Relaxed structures from a DFT study of these cases:
- MoO2Cl2 adsorbed on a full inhibitor layer of 1,2,4-triazole (bound by triazole + OH* → C2H2N3* + H2O; 3.4 per nm²) on amorphous SiO2 with 4.1 OH per nm²
- the reaction [C2H2N3]* + MoO2Cl2 → Cl* + [C2H2N3]MoO2Cl at a full inhibitor layer of 1,2,4-triazole (bound by triazole + OH* → C2H2N3* + H2O; 3.4 per nm²) on amorphous SiO2 with 4.1 OH per nm²
- the reaction O-H* + MoO2Cl2 → O-MoO2Cl* + HCl at a full inhibitor layer of 1,2,4-triazole (bound by triazole + OH* → C2H2N3* + H2O; 3.4 per nm²) on amorphous SiO2 with 4.1 OH per nm²
- MoO2Cl2 adsorbed on a full inhibitor layer of 1,2,4-triazole (bound by triazole + OH* → C2H2N3* + H2O; 3.4 per nm²), less one molecule per cell, on amorphous SiO2 with 4.1 OH per nm²
- the reaction O-H* + MoO2Cl2 → O-MoO2Cl* + HCl at a full inhibitor layer of 1,2,4-triazole (bound by triazole + OH* → C2H2N3* + H2O; 3.4 per nm²), less one molecule per cell, on amorphous SiO2 with 4.1 OH per nm²
- the reaction [C2H2N3]* + MoO2Cl2 → Cl* + [C2H2N3]MoO2Cl at a full inhibitor layer of 1,2,4-triazole (bound by triazole + OH* → C2H2N3* + H2O; 3.4 per nm²), less one molecule per cell, on amorphous SiO2 with 4.1 OH per nm²

They can include metastable forms and reference structures, such as a clean host or a free molecule. Learned potentials proposed many of the starting structures, and made any amorphous part.

A slab (C8Cl2H16MoN12O58Si29), relaxed in r2SCAN+rVV10 with the first 34 atoms held:
126
Lattice="12.0481 0 0 -0.1842 12.0409 0 0 0 27.5" pbc="T T F"
H 6.495 8.504 6
H 1.397 2.37 6.221
H 5.891 4.253 6.189
H 11.44 11.547 6.235
O 0.269 11.591 6.618
O 0.771 2.226 6.933
O 8.161 3.645 7.092
H 10.633 4.226 7.212
Si 6.606 3.958 7.436
Si 6.571 8.685 7.449
Si 0.771 0.764 7.654
O 7.192 10.182 7.743
H 2.94 4.14 7.884
Si 9.444 3.98 8.027
O 5.941 2.668 8.148
O 7.549 7.546 8.092
O 5.076 8.57 8.086
O 2.237 0.405 8.21
O 6.488 5.182 8.481
O 9.145 0.083 8.704
O 11.695 0.874 8.784
O 9.067 5.368 8.81
O 3.884 10.753 8.875
O 9.703 2.679 8.951
Si 7.654 6.183 8.968
Si 7.948 10.878 9
Si 3.326 0.06 9.347
Si 10.2 1.178 9.301
Si 4.285 9.267 9.312
O 8.806 9.659 9.647
O 2.968 8.441 9.835
O 6.863 11.426 10.101
O 5.329 9.28 10.562
O 2.308 11.819 10.685
Si 3.016 4.306 9.33
O 3.06 5.901 9.458
O 4.474 1.155 9.656
Si 5.356 2.508 9.654
O 4.371 3.73 9.995
O 1.786 3.648 10.158
O 7.327 6.446 10.528
Si 2.866 7.024 10.57
O 6.544 2.605 10.758
O 10.322 1.094 10.904
O 1.409 6.791 11.246
Si 9.195 9.458 11.211
O 10.679 10.011 11.428
O 11.721 3.274 11.552
O 4.125 7.048 11.603
Si 1.287 3.343 11.672
O 9.019 7.952 11.748
Si 7.113 11.47 11.714
O 9.033 3.159 11.766
Si 10.45 2.356 11.927
Si 4.987 8.401 11.931
Si 7.593 2.44 11.972
Si 7.691 7.039 11.987
Si 1.974 0.327 12.107
O 7.917 0.859 12.105
O 8.174 10.34 12.096
O 1.978 1.96 12.198
O 0.27 11.899 12.252
O 6.42 7.931 12.524
O 1.663 4.605 12.656
Si 1.141 6.152 12.71
Si 11.404 10.668 12.712
O 5.888 11.247 12.761
O 4.02 9.269 12.903
O 8.038 5.894 13.054
O 0.289 9.453 13.232
O 2.689 11.621 13.224
O 11.65 6.184 13.258
O 10.737 1.817 13.414
O 7.01 2.835 13.436
O 1.865 7.223 13.711
O 10.299 11.281 13.735
Si 3.311 10.309 13.935
Si 1.101 8.558 14.296
Si 10.227 0.682 14.443
Si 5.87 11.341 14.397
O 9.125 4.068 14.624
Si 8.508 5.574 14.585
Si 7.375 1.994 14.786
Si 11.295 6.569 14.811
O 6.291 0.794 14.859
O 8.79 1.245 14.929
O 2.259 9.508 14.875
O 4.449 10.843 14.933
O 9.723 6.605 14.997
H 9.968 3.907 15.09
N 6.935 10.21 15.209
O -0.04 7.952 15.29
H 4.909 3.53 15.543
N 8.248 10.425 15.539
O 7.303 5.777 15.616
H 5.582 8.577 15.57
C 6.572 8.992 15.677
N 11.896 4.034 15.75
N 0.067 5.391 15.83
N 11.17 0.615 15.902
N 0.162 12.027 15.856
H 7.338 6.637 16.099
N 6.878 2.946 16.159
C 8.584 9.322 16.17
C 5.642 3.453 16.33
N 7.58 8.407 16.281
C 0.903 3.525 16.361
H 1.046 2.465 16.498
C 1.235 5.597 16.469
H 9.574 9.173 16.571
H 1.641 6.571 16.683
N 1.791 4.455 16.81
C 0.528 12.02 17.125
C 10.895 0.927 17.195
N 7.556 3.006 17.348
Cl 4.168 6.535 17.327
H 1.468 11.595 17.44
H 9.983 1.427 17.491
N 5.482 3.841 17.574
N 11.872 0.544 17.986
C 6.682 3.554 18.16
Mo 3.574 4.753 18.77
Cl 3.062 2.494 18.879
H 6.887 3.758 19.198
O 2.177 5.45 19.403
O 4.7 4.92 20.004

A slab (C8Cl2H16MoN12O58Si29), relaxed in r2SCAN+rVV10 with the first 34 atoms held:
126
Lattice="12.0481 0 0 -0.1842 12.0409 0 0 0 27.5" pbc="T T F"
H 6.495 8.504 6
H 1.397 2.37 6.221
H 5.891 4.253 6.189
H 11.44 11.547 6.235
O 0.269 11.591 6.618
O 0.771 2.226 6.933
O 8.161 3.645 7.092
H 10.633 4.226 7.212
Si 6.606 3.958 7.436
Si 6.571 8.685 7.449
Si 0.771 0.764 7.654
O 7.192 10.182 7.743
H 2.94 4.14 7.884
Si 9.444 3.98 8.027
O 5.941 2.668 8.148
O 7.549 7.546 8.092
O 5.076 8.57 8.086
O 2.237 0.405 8.21
O 6.488 5.182 8.481
O 9.145 0.083 8.704
O 11.695 0.874 8.784
O 9.067 5.368 8.81
O 3.884 10.753 8.875
O 9.703 2.679 8.951
Si 7.654 6.183 8.968
Si 7.948 10.878 9
Si 3.326 0.06 9.347
Si 10.2 1.178 9.301
Si 4.285 9.267 9.312
O 8.806 9.659 9.647
O 2.968 8.441 9.835
O 6.863 11.426 10.101
O 5.329 9.28 10.562
O 2.308 11.819 10.685
Si 3.012 4.301 9.331
O 3.041 5.896 9.466
O 4.475 1.157 9.659
Si 5.356 2.511 9.654
O 4.372 3.733 9.994
O 1.788 3.623 10.152
O 7.308 6.458 10.518
Si 2.861 7.024 10.576
O 6.551 2.614 10.753
O 10.33 1.098 10.906
Si 9.199 9.453 11.208
O 1.415 6.787 11.274
O 10.694 9.978 11.424
O 11.732 3.273 11.575
O 4.129 7.048 11.599
Si 1.301 3.328 11.673
O 9.011 7.947 11.743
Si 7.119 11.475 11.715
O 9.042 3.158 11.786
Si 10.46 2.352 11.94
Si 4.986 8.402 11.93
Si 7.595 2.449 11.97
Si 7.677 7.046 11.975
Si 1.981 0.311 12.115
O 7.92 0.867 12.098
O 8.184 10.346 12.091
O 1.977 1.942 12.202
O 0.287 11.858 12.263
O 6.42 7.946 12.526
O 1.713 4.585 12.647
Si 1.184 6.126 12.74
Si 11.413 10.631 12.714
O 5.905 11.267 12.781
O 4.025 9.27 12.904
O 8.001 5.88 13.021
O 2.709 11.617 13.23
O 11.71 6.113 13.323
O 0.273 9.412 13.271
O 10.751 1.795 13.423
O 6.989 2.841 13.429
O 1.909 7.207 13.726
O 10.291 11.261 13.708
Si 3.323 10.303 13.943
Si 1.123 8.524 14.317
Si 10.203 0.653 14.425
Si 5.872 11.372 14.415
O 9.083 4.118 14.636
Si 8.495 5.627 14.554
Si 7.363 2.007 14.777
Si 11.289 6.54 14.847
O 6.25 0.834 14.89
O 8.766 1.242 14.887
O 9.709 6.68 14.904
O 2.267 9.504 14.881
O 4.465 10.83 14.945
N 6.974 10.283 15.238
H 9.837 3.972 15.272
O 0.014 7.892 15.328
N 8.292 10.526 15.52
H 5.108 3.886 15.627
O 7.308 5.909 15.594
H 5.676 8.616 15.64
C 6.659 9.055 15.716
N 0.332 0.044 15.851
N 11.096 0.528 15.913
N 11.873 5.361 16.003
H 7.422 6.75 16.103
C 8.679 9.43 16.133
N 6.973 2.978 16.184
N 11.321 4.115 16.181
N 7.703 8.494 16.28
C 5.873 3.716 16.367
H 9.689 9.302 16.492
O 3.873 5.683 16.67
C 0.875 5.475 16.854
H 1.474 6.368 16.922
C 0.032 3.585 17.124
C 0.435 11.865 17.12
C 10.701 0.535 17.211
N 7.746 3.021 17.318
H 1.398 11.483 17.425
H 9.722 0.875 17.516
H 11.899 2.599 17.521
N 5.887 4.237 17.579
N 1.033 4.383 17.564
N 11.666 0.109 17.996
C 7.053 3.787 18.124
Mo 4.483 5.888 18.244
O 5.828 6.9 18.191
H 7.372 4.034 19.123
Cl 2.881 7.293 19.11
Cl 4.324 4.44 20.047

A slab (C8Cl2H16MoN12O58Si29), relaxed in r2SCAN+rVV10 with the first 34 atoms held:
126
Lattice="12.0481 0 0 -0.1842 12.0409 0 0 0 27.5" pbc="T T F"
H 6.495 8.504 6
H 1.397 2.37 6.221
H 5.891 4.253 6.189
H 11.44 11.547 6.235
O 0.269 11.591 6.618
O 0.771 2.226 6.933
O 8.161 3.645 7.092
H 10.633 4.226 7.212
Si 6.606 3.958 7.436
Si 6.571 8.685 7.449
Si 0.771 0.764 7.654
O 7.192 10.182 7.743
H 2.94 4.14 7.884
Si 9.444 3.98 8.027
O 5.941 2.668 8.148
O 7.549 7.546 8.092
O 5.076 8.57 8.086
O 2.237 0.405 8.21
O 6.488 5.182 8.481
O 9.145 0.083 8.704
O 11.695 0.874 8.784
O 9.067 5.368 8.81
O 3.884 10.753 8.875
O 9.703 2.679 8.951
Si 7.654 6.183 8.968
Si 7.948 10.878 9
Si 3.326 0.06 9.347
Si 10.2 1.178 9.301
Si 4.285 9.267 9.312
O 8.806 9.659 9.647
O 2.968 8.441 9.835
O 6.863 11.426 10.101
O 5.329 9.28 10.562
O 2.308 11.819 10.685
Si 3.016 4.306 9.33
O 3.062 5.901 9.459
O 4.474 1.155 9.657
Si 5.355 2.508 9.653
O 4.371 3.729 9.995
O 1.786 3.649 10.158
O 7.328 6.446 10.528
Si 2.866 7.024 10.571
O 6.546 2.606 10.754
O 10.322 1.093 10.904
O 1.408 6.791 11.244
Si 9.195 9.459 11.211
O 10.679 10.013 11.425
O 11.722 3.271 11.555
O 4.123 7.049 11.605
Si 1.288 3.343 11.672
O 9.019 7.953 11.749
Si 7.113 11.472 11.714
O 9.034 3.161 11.765
Si 10.45 2.354 11.928
Si 4.988 8.401 11.932
Si 7.594 2.442 11.969
Si 7.692 7.04 11.987
Si 1.973 0.328 12.106
O 7.917 0.861 12.103
O 8.174 10.341 12.095
O 1.981 1.961 12.198
O 0.268 11.904 12.25
O 6.42 7.93 12.524
O 1.664 4.606 12.656
Si 1.14 6.151 12.709
Si 11.405 10.671 12.708
O 5.889 11.251 12.762
O 4.022 9.271 12.905
O 8.044 5.894 13.053
O 0.292 9.458 13.227
O 2.684 11.62 13.225
O 11.649 6.18 13.256
O 10.731 1.817 13.416
O 7.008 2.842 13.43
O 1.862 7.224 13.708
O 10.301 11.283 13.732
Si 3.31 10.31 13.936
Si 1.099 8.56 14.292
Si 10.218 0.679 14.443
Si 5.864 11.353 14.398
O 9.103 4.06 14.635
Si 8.501 5.573 14.587
Si 7.371 2.004 14.783
Si 11.298 6.563 14.811
O 6.277 0.81 14.852
O 8.78 1.244 14.926
O 2.259 9.505 14.874
O 4.444 10.85 14.934
O 9.727 6.587 15.006
H 9.936 3.903 15.119
N 6.929 10.227 15.217
O -0.044 7.952 15.283
N 8.253 10.427 15.507
H 4.848 3.387 15.605
O 7.289 5.792 15.607
H 5.568 8.611 15.624
C 6.566 9.015 15.701
N 11.89 4.04 15.786
N 0.083 5.394 15.829
N 11.153 0.611 15.907
N 0.135 12.005 15.877
H 7.333 6.65 16.093
C 8.596 9.324 16.132
N 6.872 2.948 16.163
N 7.585 8.42 16.277
C 5.619 3.401 16.359
C 0.894 3.529 16.398
C 1.263 5.597 16.45
H 9.597 9.165 16.502
H 1.021 2.471 16.564
H 1.689 6.568 16.635
N 1.803 4.455 16.814
C 0.493 12.008 17.148
C 10.874 0.943 17.195
N 7.593 3.109 17.315
H 9.969 1.462 17.478
Cl 4.149 6.543 17.454
H 1.425 11.572 17.475
N 5.49 3.852 17.586
N 11.84 0.556 17.996
C 6.726 3.659 18.134
Cl 3.078 2.42 18.802
Mo 3.561 4.691 18.804
H 6.961 3.929 19.15
O 2.148 5.332 19.46
O 4.678 4.816 20.051

A slab (C8Cl2H16MoN12O58Si29), relaxed in r2SCAN+rVV10 with the first 34 atoms held:
126
Lattice="12.0481 0 0 -0.1842 12.0409 0 0 0 27.5" pbc="T T F"
H 6.495 8.504 6
H 1.397 2.37 6.221
H 5.891 4.253 6.189
H 11.44 11.547 6.235
O 0.269 11.591 6.618
O 0.771 2.226 6.933
O 8.161 3.645 7.092
H 10.633 4.226 7.212
Si 6.606 3.958 7.436
Si 6.571 8.685 7.449
Si 0.771 0.764 7.654
O 7.192 10.182 7.743
H 2.94 4.14 7.884
Si 9.444 3.98 8.027
O 5.941 2.668 8.148
O 7.549 7.546 8.092
O 5.076 8.57 8.086
O 2.237 0.405 8.21
O 6.488 5.182 8.481
O 9.145 0.083 8.704
O 11.695 0.874 8.784
O 9.067 5.368 8.81
O 3.884 10.753 8.875
O 9.703 2.679 8.951
Si 7.654 6.183 8.968
Si 7.948 10.878 9
Si 3.326 0.06 9.347
Si 10.2 1.178 9.301
Si 4.285 9.267 9.312
O 8.806 9.659 9.647
O 2.968 8.441 9.835
O 6.863 11.426 10.101
O 5.329 9.28 10.562
O 2.308 11.819 10.685
Si 3.021 4.304 9.33
O 3.078 5.899 9.445
Si 5.355 2.505 9.648
O 4.477 1.152 9.657
O 4.375 3.726 10.001
O 1.791 3.642 10.155
O 7.326 6.449 10.529
Si 2.866 7.017 10.561
O 6.568 2.594 10.725
O 10.34 1.108 10.908
O 1.406 6.753 11.22
Si 9.216 9.463 11.205
O 10.696 10.021 11.424
O 11.74 3.283 11.584
O 4.127 7.042 11.594
Si 1.311 3.343 11.678
O 9.028 7.955 11.739
Si 7.124 11.464 11.713
O 9.041 3.163 11.784
Si 7.603 2.434 11.944
Si 10.467 2.363 11.944
Si 4.974 8.402 11.929
Si 7.682 7.072 11.975
Si 2.006 0.317 12.126
O 7.931 0.856 12.104
O 8.182 10.332 12.089
O 1.985 1.95 12.197
O 0.321 11.847 12.326
O 6.418 7.959 12.517
O 1.727 4.601 12.647
Si 1.187 6.147 12.712
Si 11.383 10.658 12.747
O 5.916 11.246 12.782
O 4.007 9.283 12.877
O 8.006 5.943 13.072
O 2.779 11.659 13.227
O 11.726 6.113 13.333
O 10.727 1.83 13.44
O 6.948 2.83 13.38
O 0.146 9.403 13.355
O 1.898 7.282 13.633
O 10.223 11.328 13.671
Si 3.335 10.309 13.938
Si 1.119 8.545 14.328
Si 10.141 0.698 14.436
Si 5.889 11.318 14.413
Si 8.541 5.691 14.58
O 9.03 4.154 14.686
Si 7.289 2.026 14.75
H 5.49 4.491 14.751
O 2.222 9.583 14.845
O 6.285 0.773 14.903
O 8.744 1.379 14.934
Si 11.391 6.505 14.889
O 9.803 6.668 14.984
O 4.497 10.771 14.953
N 7.046 10.259 15.222
H 9.831 3.972 15.251
O 0.105 7.845 15.39
N 8.322 10.668 15.516
C 5.746 4.093 15.718
O 7.439 6.144 15.667
H 5.908 8.475 15.713
C 6.839 9.04 15.758
N 0.028 11.938 15.848
N 11.02 0.485 15.924
N 6.606 3.107 15.972
N 11.461 4.008 16.021
N -0.047 5.271 15.957
Cl 4.024 7.049 16.192
C 8.819 9.68 16.21
N 7.941 8.653 16.387
H 9.822 9.677 16.607
C 1.052 5.306 16.758
C 0.222 3.389 16.862
N 5.258 4.521 16.868
H 4.686 5.451 16.873
H 1.686 6.178 16.855
C 0.306 11.68 17.112
C 10.64 0.514 17.227
H 0.069 2.368 17.162
N 6.672 2.881 17.327
N 1.244 4.141 17.333
Mo 8.189 6.59 17.427
H 1.235 11.214 17.403
H 9.694 0.922 17.548
O 8.971 5.096 17.606
C 5.857 3.768 17.835
N 11.571 -0.001 17.999
O 6.867 6.573 18.463
Cl 9.856 7.804 18.487
H 5.678 3.902 18.888

A slab (C8ClH15MoN12O58Si29), relaxed in r2SCAN+rVV10 with the first 34 atoms held:
124
Lattice="12.0481 0 0 -0.1842 12.0409 0 0 0 27.5" pbc="T T F"
H 6.495 8.504 6
H 1.397 2.37 6.221
H 5.891 4.253 6.189
H 11.44 11.547 6.235
O 0.269 11.591 6.618
O 0.771 2.226 6.933
O 8.161 3.645 7.092
H 10.633 4.226 7.212
Si 6.606 3.958 7.436
Si 6.571 8.685 7.449
Si 0.771 0.764 7.654
O 7.192 10.182 7.743
H 2.94 4.14 7.884
Si 9.444 3.98 8.027
O 5.941 2.668 8.148
O 7.549 7.546 8.092
O 5.076 8.57 8.086
O 2.237 0.405 8.21
O 6.488 5.182 8.481
O 9.145 0.083 8.704
O 11.695 0.874 8.784
O 9.067 5.368 8.81
O 3.884 10.753 8.875
O 9.703 2.679 8.951
Si 7.654 6.183 8.968
Si 7.948 10.878 9
Si 3.326 0.06 9.347
Si 10.2 1.178 9.301
Si 4.285 9.267 9.312
O 8.806 9.659 9.647
O 2.968 8.441 9.835
O 6.863 11.426 10.101
O 5.329 9.28 10.562
O 2.308 11.819 10.685
Si 3.008 4.3 9.331
O 3.015 5.896 9.476
O 4.475 1.161 9.661
Si 5.362 2.517 9.666
O 4.374 3.743 9.988
O 1.791 3.612 10.151
O 7.309 6.454 10.518
Si 2.847 7.028 10.583
O 6.528 2.638 10.802
O 10.33 1.096 10.903
Si 9.194 9.453 11.208
O 1.405 6.807 11.294
O 10.697 9.955 11.416
O 11.718 3.287 11.546
O 4.119 7.049 11.602
Si 1.285 3.326 11.666
O 9.006 7.949 11.747
Si 7.122 11.487 11.711
O 9.042 3.159 11.798
Si 10.46 2.354 11.931
Si 4.984 8.398 11.924
Si 7.592 2.455 12.013
Si 7.681 7.038 11.972
Si 1.973 0.308 12.113
O 7.925 0.876 12.067
O 8.184 10.353 12.092
O 1.951 1.937 12.203
O 0.284 11.834 12.247
O 6.415 7.926 12.52
O 1.683 4.584 12.644
Si 1.158 6.124 12.749
Si 11.438 10.589 12.698
O 5.903 11.3 12.777
O 4.048 9.266 12.924
O 8.02 5.873 13.016
O 0.322 9.379 13.225
O 2.7 11.608 13.224
O 11.678 6.136 13.325
O 10.813 1.774 13.393
O 7.051 2.818 13.509
O 10.336 11.189 13.735
O 1.904 7.172 13.76
Si 3.329 10.309 13.948
Si 1.13 8.51 14.32
Si 10.284 0.621 14.384
Si 5.883 11.413 14.409
Si 8.503 5.54 14.531
O 9.146 4.056 14.576
O 8.79 1.06 14.754
O 6.267 0.852 14.937
Si 7.459 1.966 14.85
Si 11.274 6.541 14.864
H 5.732 8.549 14.938
O 2.275 9.495 14.881
O 4.471 10.867 14.934
O 9.681 6.604 14.974
N 6.997 10.258 15.163
H 9.87 3.936 15.257
O -0.018 7.915 15.315
C 6.611 8.989 15.375
O 7.22 5.731 15.485
N 0.472 0.246 15.774
N 11.185 0.557 15.872
N 8.119 10.498 15.926
N 11.938 5.369 15.983
N 11.38 4.125 16.131
N 7.409 8.388 16.228
N 7.374 2.609 16.474
C 8.324 9.353 16.534
C 0.951 5.451 16.83
H 1.565 6.335 16.916
C 0.614 12.02 17.024
N 8.455 3.194 17.099
C 0.089 3.562 17.053
C 10.806 0.423 17.166
H 5.62 1.629 17.236
Mo 6.625 6.277 17.208
H 9.138 9.198 17.225
H 1.622 11.751 17.302
H 11.948 2.569 17.425
H 9.793 0.595 17.495
C 6.545 2.133 17.456
N 1.102 4.338 17.508
Cl 4.801 7.673 17.543
O 5.811 4.887 17.693
N 11.827 0.074 17.92
O 7.869 6.486 18.32
C 8.18 3.038 18.377
N 7.02 2.384 18.648
H 8.84 3.417 19.142
